Relaxed structures: Fd-3m YPt2(110) on Im-3m W(110)

2 cells of YPt2(110) on 11 of W(110), with [1-10] along [1-13]; the film is strained by −2.9% and −2.9% in the plane and +2.9% along its normal. The learned potential PET-MAD placed the film on the substrate, for up to three pairs of terminations. DFT then relaxed up to 6 Å on each side of the interface, with the rest of the substrate held and the rest of the film rigid, and the same atoms of each slab alone.

The interface (40 Pt, 66 W and 20 Y atoms), relaxed in r2SCAN+rVV10:
126
Lattice="0.9119 5.1584 0 -14.5901 2.5792 0 0 0 38.4" pbc="T T F"
W -7.294 1.292 6.501
W -4.559 1.292 6.501
W -1.823 1.292 6.501
W -13.677 3.871 6.501
W -10.942 3.871 6.501
W -8.206 3.871 6.501
W -5.47 3.871 6.501
W -2.735 3.871 6.501
W 0.001 3.872 6.501
W -11.854 6.451 6.501
W -9.118 6.451 6.501
W 0.001 0.001 8.652
W -11.853 2.58 8.652
W -9.118 2.58 8.652
W -6.382 2.58 8.652
W -3.646 2.58 8.652
W -0.911 2.58 8.652
W -12.765 5.16 8.652
W -10.029 5.16 8.652
W -7.294 5.16 8.652
W -4.558 5.16 8.652
W -1.822 5.16 8.652
W -7.295 1.29 10.88
W -4.559 1.29 10.88
W -1.824 1.29 10.88
W -13.678 3.869 10.88
W -10.943 3.869 10.88
W -8.207 3.869 10.88
W -5.471 3.869 10.88
W -2.736 3.869 10.88
W 0 3.869 10.88
W -11.854 6.448 10.88
W -9.119 6.448 10.88
W -11.852 2.574 13.101
W -9.115 2.581 13.113
W -6.372 2.588 13.124
W -3.644 2.583 13.12
W -0.922 2.577 13.113
W -12.771 5.151 13.113
W -10.024 5.154 13.106
W -7.29 5.163 13.114
W -4.554 5.167 13.119
W -1.826 5.16 13.129
W 0.905 5.152 13.105
W -7.287 1.329 15.344
W -10.939 3.85 15.345
W -13.679 3.858 15.322
W -11.859 6.406 15.306
W -9.119 6.458 15.349
W -4.545 1.292 15.391
W -1.827 1.28 15.368
W -8.204 3.891 15.359
W -5.469 3.883 15.357
W -2.727 3.883 15.376
W -0.008 3.861 15.36
W -11.914 2.481 17.461
W -7.315 5.277 17.475
W -13.654 7.705 17.488
W -0.907 2.507 17.569
W -9.098 2.63 17.634
W -6.338 2.648 17.6
W -3.594 2.651 17.556
W -12.767 5.08 17.576
W -10.063 5.148 17.591
W -4.582 5.185 17.568
W -1.808 5.141 17.717
Pt -4.452 1.279 19.59
Pt -11.362 3.545 19.62
Pt 0.218 3.836 19.575
Pt -7.075 4.2 19.702
Pt -8.901 6.301 19.766
Pt -2.09 2.525 20.039
Y -14.173 3.723 20.508
Y -11.695 6.066 20.547
Y -7.068 1.647 20.626
Y -4.461 3.986 20.656
Pt -1.643 5.127 20.887
Pt -9.221 3.671 21.044
Pt -11.372 2.861 22.226
Pt -0.11 3.469 22.231
Pt -4.025 1.636 22.258
Pt -7.377 4.917 22.307
Y -1.317 1.065 23.489
Y -10.106 5.292 23.53
Y -8.617 2.427 23.583
Pt -5.6 3.336 23.586
Y -2.765 4.049 23.569
Pt -13.103 4.381 23.585
Pt -5.292 5.943 23.602
Pt -12.507 6.934 23.559
Pt -4.108 1.601 24.976
Pt -11.403 2.891 24.976
Pt -0.004 3.529 24.976
Pt -7.299 4.819 24.976
Y -6.874 2.087 26.364
Pt -2.054 2.562 26.367
Y -14.169 3.376 26.364
Pt -9.35 3.852 26.367
Y -4.535 4.33 26.365
Pt -1.603 5.141 26.36
Y -11.83 5.62 26.365
Pt -8.898 6.431 26.36
Pt -4.098 1.595 27.756
Pt -11.393 2.885 27.756
Pt -0.011 3.538 27.755
Pt -7.306 4.828 27.755
Y -1.323 1.1 29.04
Y -8.619 2.389 29.04
Y -2.796 4.019 29.04
Y -10.091 5.309 29.04
Pt -5.722 3.194 29.1
Pt -13.017 4.484 29.1
Pt -5.236 5.769 29.105
Pt -12.531 7.059 29.105
Pt 0.301 3.479 30.842
Pt -6.994 4.769 30.842
Pt -4.439 1.662 30.869
Pt -11.734 2.951 30.869
Pt -2.065 2.569 31.483
Pt -9.36 3.859 31.483
Pt -1.609 5.148 31.48
Pt -8.904 6.438 31.48
Y -7.031 2.116 31.922
Y -14.326 3.405 31.922
Y -4.398 4.314 31.921
Y -11.693 5.603 31.921

The strained slab of Fd-3m YPt2(110) alone (40 Pt and 20 Y atoms), relaxed in r2SCAN+rVV10:
60
Lattice="0.9119 5.1584 0 -14.5901 2.5792 0 0 0 25.6" pbc="T T F"
Pt -4.448 1.656 6.65
Pt -11.743 2.946 6.65
Pt 0.379 3.462 6.65
Pt -6.916 4.752 6.65
Y -6.961 2.1 7.727
Y -14.256 3.389 7.727
Y -4.403 4.306 7.727
Y -11.698 5.596 7.727
Pt -2.03 2.556 7.816
Pt -9.325 3.846 7.816
Pt -1.584 5.137 7.813
Pt -8.879 6.427 7.813
Pt -3.978 1.577 9.293
Pt -11.273 2.867 9.293
Pt -0.089 3.554 9.293
Pt -7.384 4.843 9.293
Y -1.302 1.103 10.621
Y -8.597 2.393 10.621
Pt -5.687 3.204 10.571
Y -2.765 4.022 10.621
Pt -12.982 4.493 10.571
Y -10.06 5.312 10.621
Pt -5.221 5.781 10.578
Pt -12.516 7.071 10.578
Pt -4.086 1.601 11.999
Pt -11.381 2.89 11.999
Pt 0.019 3.529 11.999
Pt -7.276 4.819 11.999
Y -6.852 2.087 13.387
Pt -2.032 2.562 13.39
Y -14.147 3.376 13.387
Pt -9.327 3.851 13.39
Y -4.512 4.33 13.388
Pt -1.58 5.141 13.383
Y -11.807 5.619 13.388
Pt -8.875 6.43 13.383
Pt -4.076 1.595 14.779
Pt -11.371 2.884 14.779
Pt 0.012 3.538 14.778
Pt -7.283 4.828 14.778
Y -1.301 1.099 16.063
Y -8.596 2.389 16.063
Pt -5.699 3.194 16.123
Y -2.773 4.019 16.063
Pt -12.994 4.484 16.123
Y -10.069 5.308 16.063
Pt -5.213 5.769 16.128
Pt -12.508 7.058 16.128
Pt -4.416 1.662 17.892
Pt -11.711 2.951 17.892
Pt 0.324 3.479 17.865
Pt -6.972 4.769 17.865
Pt -2.042 2.569 18.506
Pt -9.337 3.858 18.506
Pt -1.586 5.148 18.503
Pt -8.881 6.437 18.503
Y -7.008 2.116 18.945
Y -14.303 3.405 18.945
Y -4.375 4.314 18.944
Y -11.67 5.603 18.944

The interface (40 Pt, 66 W and 20 Y atoms), relaxed in r2SCAN+rVV10:
126
Lattice="0.9119 5.1584 0 -14.5901 2.5792 0 0 0 40.32" pbc="T T F"
W -7.294 1.292 7.13
W -4.559 1.292 7.13
W -1.823 1.292 7.13
W -13.677 3.871 7.13
W -10.942 3.871 7.13
W -8.206 3.871 7.13
W -5.47 3.871 7.13
W -2.735 3.871 7.13
W 0.001 3.872 7.13
W -11.854 6.451 7.13
W -9.118 6.451 7.13
W 0.001 0.001 9.281
W -11.853 2.58 9.281
W -9.118 2.58 9.281
W -6.382 2.58 9.281
W -3.646 2.58 9.281
W -0.911 2.58 9.281
W -12.765 5.16 9.281
W -10.029 5.16 9.281
W -7.294 5.16 9.281
W -4.558 5.16 9.281
W -1.822 5.16 9.281
W -7.295 1.29 11.509
W -4.559 1.29 11.509
W -1.824 1.29 11.509
W -13.678 3.869 11.509
W -10.943 3.869 11.509
W -8.207 3.869 11.509
W -5.471 3.869 11.509
W -2.736 3.869 11.509
W 0 3.869 11.509
W -11.854 6.448 11.509
W -9.119 6.448 11.509
W -6.39 2.583 13.745
W -3.651 2.575 13.745
W -0.907 2.57 13.732
W -12.758 5.151 13.742
W -7.295 5.161 13.748
W -4.564 5.157 13.738
W -1.826 5.155 13.735
W -13.675 7.73 13.74
W -11.848 2.578 13.755
W -9.119 2.583 13.75
W -10.024 5.16 13.756
W -7.296 1.307 15.986
W -4.562 1.298 15.967
W -1.828 1.258 15.97
W -2.741 3.838 15.953
W -13.671 3.871 15.986
W -10.927 3.873 16.001
W -8.205 3.876 16.009
W -5.48 3.88 15.988
W -0.001 3.851 15.961
W -9.104 6.442 16
W -11.847 6.45 15.982
W -1.864 5.109 18.139
W -4.52 5.16 18.121
W -3.668 2.537 18.197
W -0.927 2.548 18.167
W -11.848 2.552 18.166
W -9.107 2.619 18.226
W -6.386 2.569 18.231
W -12.757 5.141 18.18
W 0.877 5.096 18.173
W -7.255 5.221 18.232
W -10.019 5.21 18.253
Pt -13.447 3.601 20.232
Pt -1.845 1.085 20.268
Pt -5.494 4.114 20.311
Pt 0.079 3.683 20.412
Pt -8.043 1.547 20.506
Pt -8.251 4.265 20.451
Y -2.665 3.649 20.827
Y -5.039 1.342 21.008
Y -10.604 3.157 20.953
Y -11.865 6.103 21.01
Pt -9.274 5.927 22.383
Pt -6.765 3.069 22.501
Pt -13.949 4.59 22.572
Pt -1.835 5.421 22.665
Pt -4.243 4.138 23.322
Pt -12.05 2.663 23.533
Y -6.643 5.726 23.522
Y 0.655 4.623 23.664
Pt -11.565 5.216 23.825
Pt -4.782 1.585 23.91
Y -1.811 2.476 23.988
Y -9.142 3.487 24.001
Pt -6.334 3.201 25.208
Pt -13.617 4.326 25.236
Pt -9.655 6.368 25.231
Pt -2.454 5.013 25.306
Pt -1.175 0.856 26.614
Pt -8.47 2.145 26.614
Y -3.655 2.624 26.613
Pt -0.723 3.435 26.608
Y -10.95 3.914 26.613
Pt -8.018 4.724 26.608
Y -5.083 5.539 26.612
Y -12.378 6.828 26.612
Pt -6.38 3.114 27.915
Pt -13.675 4.403 27.915
Pt -2.263 5.037 28.059
Pt -9.558 6.327 28.059
Pt -4.839 1.49 29.33
Pt -12.134 2.779 29.33
Pt -4.362 4.072 29.342
Y 0.429 4.559 29.315
Pt -11.657 5.361 29.342
Y -6.866 5.849 29.315
Y -1.967 2.322 29.388
Y -9.262 3.611 29.388
Pt -6.486 3.125 30.612
Pt -13.781 4.414 30.612
Pt -2.706 5.125 31.144
Pt -10.001 6.414 31.144
Pt -1.277 0.866 31.902
Pt -8.572 2.156 31.902
Pt -0.817 3.47 31.896
Pt -8.112 4.76 31.896
Y -3.595 2.619 32.34
Y -10.89 3.909 32.34
Y -5.3 5.581 32.29
Y -12.595 6.87 32.29
Pt -6.155 3.071 33.248
Pt -13.45 4.361 33.248

The strained slab of Fd-3m YPt2(110) alone (40 Pt and 20 Y atoms), relaxed in r2SCAN+rVV10:
60
Lattice="0.9119 5.1584 0 -14.5901 2.5792 0 0 0 26.88" pbc="T T F"
Pt -6.117 3.041 6.811
Pt -13.414 4.328 6.808
Y -10.87 3.879 7.748
Y -3.572 2.593 7.75
Y -5.246 5.548 7.792
Y -12.542 6.834 7.784
Pt -1.227 0.833 8.143
Pt -8.522 2.124 8.148
Pt -0.773 3.436 8.142
Pt -8.069 4.727 8.139
Pt -2.66 5.096 8.877
Pt -9.96 6.381 8.871
Pt -6.447 3.113 9.43
Pt -13.742 4.394 9.427
Pt -4.863 1.385 10.698
Y -1.898 2.262 10.691
Pt -12.119 2.708 10.697
Y -9.197 3.563 10.689
Pt -4.256 3.942 10.689
Pt -11.574 5.276 10.692
Y 0.489 4.511 10.757
Y -6.813 5.802 10.759
Pt -2.21 5.014 12
Pt -9.505 6.301 12.002
Pt -6.336 3.088 12.102
Pt -13.633 4.372 12.101
Pt -1.116 0.822 13.475
Pt -8.411 2.111 13.475
Y -3.596 2.59 13.474
Pt -0.664 3.401 13.469
Y -10.891 3.88 13.474
Pt -7.959 4.69 13.469
Y -5.024 5.505 13.472
Y -12.319 6.794 13.472
Pt -6.321 3.08 14.775
Pt -13.616 4.369 14.775
Pt -2.204 5.003 14.92
Pt -9.499 6.293 14.92
Pt -4.78 1.456 16.191
Y -1.908 2.288 16.249
Pt -12.076 2.745 16.191
Y -9.203 3.577 16.249
Pt -4.303 4.037 16.203
Y 0.488 4.525 16.176
Pt -11.598 5.327 16.203
Y -6.807 5.815 16.176
Pt -6.427 3.091 17.473
Pt -13.722 4.38 17.473
Pt -2.647 5.091 18.005
Pt -9.942 6.38 18.005
Pt -1.218 0.832 18.763
Pt -8.513 2.122 18.763
Pt -0.758 3.436 18.757
Pt -8.053 4.726 18.757
Y -3.537 2.585 19.201
Y -10.832 3.875 19.201
Y -5.241 5.547 19.151
Y -12.536 6.836 19.151
Pt -6.096 3.038 20.109
Pt -13.391 4.327 20.109

The interface (40 Pt, 66 W and 20 Y atoms), relaxed in r2SCAN+rVV10:
126
Lattice="0.9119 5.1584 0 -14.5901 2.5792 0 0 0 40.32" pbc="T T F"
W -7.294 1.292 7.277
W -4.559 1.292 7.277
W -1.823 1.292 7.277
W -13.677 3.871 7.277
W -10.942 3.871 7.277
W -8.206 3.871 7.277
W -5.47 3.871 7.277
W -2.735 3.871 7.277
W 0.001 3.872 7.277
W -11.854 6.451 7.277
W -9.118 6.451 7.277
W 0.001 0.001 9.428
W -11.853 2.58 9.428
W -9.118 2.58 9.428
W -6.382 2.58 9.428
W -3.646 2.58 9.428
W -0.911 2.58 9.428
W -12.765 5.16 9.428
W -10.029 5.16 9.428
W -7.294 5.16 9.428
W -4.558 5.16 9.428
W -1.822 5.16 9.428
W -7.295 1.29 11.656
W -4.559 1.29 11.656
W -1.824 1.29 11.656
W -13.678 3.869 11.656
W -10.943 3.869 11.656
W -8.207 3.869 11.656
W -5.471 3.869 11.656
W -2.736 3.869 11.656
W 0 3.869 11.656
W -11.854 6.448 11.656
W -9.119 6.448 11.656
W -11.855 2.578 13.904
W -9.126 2.59 13.893
W -6.389 2.588 13.889
W -3.645 2.578 13.876
W -0.907 2.568 13.886
W -1.819 5.149 13.889
W -12.769 5.151 13.906
W -10.03 5.164 13.906
W -7.301 5.168 13.886
W -4.564 5.159 13.875
W -13.673 7.725 13.893
W -1.83 1.24 16.116
W -7.292 1.336 16.117
W -4.561 1.288 16.085
W -0.016 3.837 16.149
W -13.691 3.86 16.144
W -10.939 3.877 16.148
W -8.195 3.897 16.15
W -5.496 3.882 16.099
W -2.715 3.852 16.099
W -11.862 6.436 16.147
W -9.11 6.453 16.144
W -3.693 2.553 18.184
W -4.518 5.186 18.187
W -0.998 2.459 18.341
W -11.858 2.576 18.309
W -9.097 2.671 18.339
W 0.884 5.059 18.339
W -7.215 5.271 18.34
W -12.778 5.078 18.395
W -10.025 5.233 18.397
W -6.352 2.649 18.472
W -1.86 5.083 18.47
Pt -0.219 3.519 20.529
Pt -8 4.205 20.528
Pt -0.9 0.97 20.619
Pt -8.238 1.597 20.62
Y -3.282 2.425 20.96
Y -10.703 3.642 20.978
Y -4.951 5.282 20.959
Y -12.107 6.657 20.979
Pt -6.342 2.874 22.148
Pt -1.882 4.84 22.148
Pt -13.608 4.321 22.246
Pt -9.206 5.976 22.246
Pt -4.572 1.275 23.48
Pt -11.864 2.568 23.484
Pt -4.111 3.853 23.456
Y -8.92 3.333 23.649
Y 0.694 4.382 23.649
Pt -11.406 5.147 23.563
Y -1.619 2.128 23.668
Y -6.607 5.585 23.669
Pt -6.102 2.88 24.966
Pt -13.389 4.149 25.008
Pt -2.123 4.836 24.967
Pt -9.426 6.147 25.008
Pt -0.919 0.631 26.341
Pt -8.214 1.921 26.341
Y -3.399 2.4 26.34
Pt -0.467 3.21 26.335
Y -10.694 3.689 26.34
Pt -7.762 4.5 26.335
Y -4.827 5.314 26.339
Y -12.122 6.604 26.339
Pt -6.164 2.894 27.727
Pt -13.46 4.184 27.727
Pt -2.06 4.823 27.727
Pt -9.355 6.112 27.727
Pt -4.569 1.278 29.112
Y -1.645 2.093 29.102
Pt -11.864 2.568 29.112
Y -8.94 3.382 29.102
Pt -4.111 3.858 29.12
Y 0.715 4.333 29.103
Pt -11.406 5.148 29.12
Y -6.58 5.623 29.103
Pt -6.226 2.898 30.414
Pt -13.521 4.188 30.414
Pt -1.999 4.817 30.417
Pt -9.294 6.107 30.417
Pt -0.915 0.628 31.849
Pt -8.21 1.918 31.849
Pt -0.47 3.209 31.844
Pt -7.765 4.498 31.844
Y -3.287 2.378 32.046
Y -10.582 3.667 32.046
Y -4.939 5.33 32.044
Y -12.234 6.62 32.044
Pt -5.835 2.831 33.066
Pt -13.13 4.121 33.066
Pt -2.392 4.883 33.071
Pt -9.687 6.173 33.071

The strained slab of Fd-3m YPt2(110) alone (40 Pt and 20 Y atoms), relaxed in r2SCAN+rVV10:
60
Lattice="0.9119 5.1584 0 -14.5901 2.5792 0 0 0 25.6" pbc="T T F"
Y -3.274 2.38 6.702
Y -10.569 3.669 6.701
Y -4.982 5.342 6.697
Y -12.277 6.631 6.697
Pt -0.917 0.603 7.044
Pt -8.212 1.893 7.044
Pt -0.506 3.19 7.044
Pt -7.8 4.48 7.044
Pt -9.658 6.184 7.75
Pt -5.887 2.86 7.77
Pt -13.182 4.149 7.769
Pt -2.363 4.894 7.75
Pt -4.812 1.055 9.444
Pt -12.107 2.345 9.444
Pt -3.97 3.566 9.445
Pt -11.265 4.857 9.444
Y -1.634 1.978 9.528
Y -8.93 3.268 9.528
Y 0.653 4.234 9.527
Y -6.643 5.524 9.527
Pt -6.16 2.89 10.806
Pt -13.455 4.179 10.806
Pt -2.075 4.83 10.807
Pt -9.371 6.119 10.807
Pt -0.927 0.616 12.21
Pt -8.222 1.906 12.21
Y -3.407 2.384 12.209
Pt -0.475 3.195 12.204
Y -10.702 3.674 12.209
Pt -7.77 4.485 12.204
Y -4.835 5.299 12.207
Y -12.13 6.589 12.207
Pt -6.172 2.879 13.595
Pt -13.467 4.169 13.595
Pt -2.068 4.807 13.595
Pt -9.363 6.097 13.595
Pt -4.577 1.263 14.981
Y -1.653 2.078 14.97
Pt -11.872 2.553 14.981
Y -8.947 3.367 14.97
Pt -4.119 3.843 14.989
Y 0.707 4.318 14.972
Pt -11.414 5.133 14.989
Y -6.588 5.608 14.972
Pt -6.234 2.883 16.283
Pt -13.529 4.173 16.283
Pt -2.007 4.802 16.286
Pt -9.302 6.091 16.286
Pt -0.923 0.613 17.718
Pt -8.218 1.902 17.718
Pt -0.478 3.193 17.713
Pt -7.773 4.483 17.713
Y -3.295 2.362 17.915
Y -10.59 3.652 17.915
Y -4.946 5.315 17.912
Y -12.242 6.604 17.912
Pt -5.843 2.816 18.935
Pt -13.138 4.106 18.935
Pt -2.4 4.868 18.939
Pt -9.695 6.158 18.939
